Relaxed point defects in Zn2AlO2N (Cmc21)

Each is one defect in a periodic cell, named by the atoms that it adds and removes. Nearby atoms may have rearranged, and its site needn't be the most stable one. Unless it was free, the lattice is the bulk crystal's, which may come from another functional.

One Zn vacancy (Al16N16O32Zn31, net moment 1.7 μB), relaxed in r2SCAN:
95
Lattice="3.16 0 10.243 4.7399 -8.3337 -5.1215 6.3199 0 -20.4861" pbc="T T T"
O 9.466 -7.43 -21.016
Zn 11.063 -6.347 -20.554
N 9.474 -3.839 -18.618
O 11.066 -6.343 -18.483
Zn 9.498 -7.379 -17.871
Al 7.897 -4.599 -17.942
Zn 6.317 -1.984 -17.929
Zn 12.65 -7.384 -17.834
N 7.897 -4.491 -16.062
N 11.051 -4.498 -16.069
O 12.502 -7.499 -15.936
O 9.469 -7.41 -15.89
O 6.316 -1.985 -15.887
Zn 11.094 -6.35 -15.368
Zn 7.902 -6.339 -15.366
Al 6.324 -3.732 -15.376
Al 9.475 -3.735 -15.382
Zn 7.901 -0.93 -15.317
N 6.32 -3.833 -13.497
N 9.479 -3.836 -13.502
O 7.901 -6.346 -13.329
O 11.046 -6.345 -13.328
O 4.74 -0.9 -13.323
O 7.906 -0.904 -13.345
Zn 12.667 -7.379 -12.798
Al 7.901 -4.596 -12.821
Al 11.056 -4.601 -12.815
Zn 6.331 -1.971 -12.809
Zn 9.477 -1.979 -12.81
Zn 9.483 -7.392 -12.738
N 7.901 -4.499 -10.943
N 11.057 -4.498 -10.936
O 6.321 -7.424 -10.775
O 9.473 -7.431 -10.76
O 6.317 -1.991 -10.771
O 9.476 -1.995 -10.766
Zn 11.064 -6.355 -10.251
Al 6.324 -3.735 -10.269
Al 9.478 -3.741 -10.258
Zn 7.895 -6.35 -10.243
Zn 4.755 -0.924 -10.191
Zn 7.911 -0.93 -10.179
N 6.325 -3.837 -8.389
N 9.477 -3.841 -8.378
O 11.056 -6.35 -8.204
O 7.89 -6.346 -8.211
O 4.739 -0.904 -8.207
O 7.893 -0.918 -8.196
Al 4.739 -4.604 -7.768
Al 7.9 -4.6 -7.699
Zn 3.159 -1.979 -7.693
Zn 6.318 -1.983 -7.689
Zn 6.292 -7.385 -7.569
Zn 9.467 -7.384 -7.611
N 4.738 -4.295 -5.892
N 7.907 -4.495 -5.817
O 6.45 -7.495 -5.674
O 9.491 -7.412 -5.635
O 3.154 -1.981 -5.646
O 6.319 -1.983 -5.639
Zn 7.866 -6.349 -5.121
Al 3.107 -3.72 -5.111
Al 6.367 -3.721 -5.106
Zn 7.907 -0.924 -5.06
Zn 4.736 -0.938 -5.045
N 3.152 -3.831 -3.253
N 6.322 -3.832 -3.249
O 7.91 -6.341 -3.083
O 1.572 -0.9 -3.093
O 4.733 -0.901 -3.071
O 4.734 -6.336 -2.937
Zn 6.285 -7.377 -2.566
Al 4.735 -4.613 -2.577
Al 7.9 -4.597 -2.571
Zn 3.145 -1.976 -2.552
Zn 6.319 -1.976 -2.56
Zn 9.476 -7.391 -2.508
N 4.737 -4.462 -0.687
N 7.897 -4.491 -0.691
O 6.33 -7.432 -0.543
O 3.154 -1.988 -0.519
O 6.325 -1.964 -0.523
Zn 7.888 -6.358 -0.028
Al 3.155 -3.734 -0.012
Al 6.314 -3.719 -0.025
Zn 1.56 -0.931 0.069
Zn 4.726 -0.932 0.052
N 6.316 -3.829 1.855
O 7.898 -6.348 2.028
O 1.579 -0.919 2.049
O 4.74 -0.906 2.034
Al 4.737 -4.603 2.53
Zn 3.159 -1.984 2.553
O 3.163 -1.987 4.592
Zn 4.727 -0.927 5.186
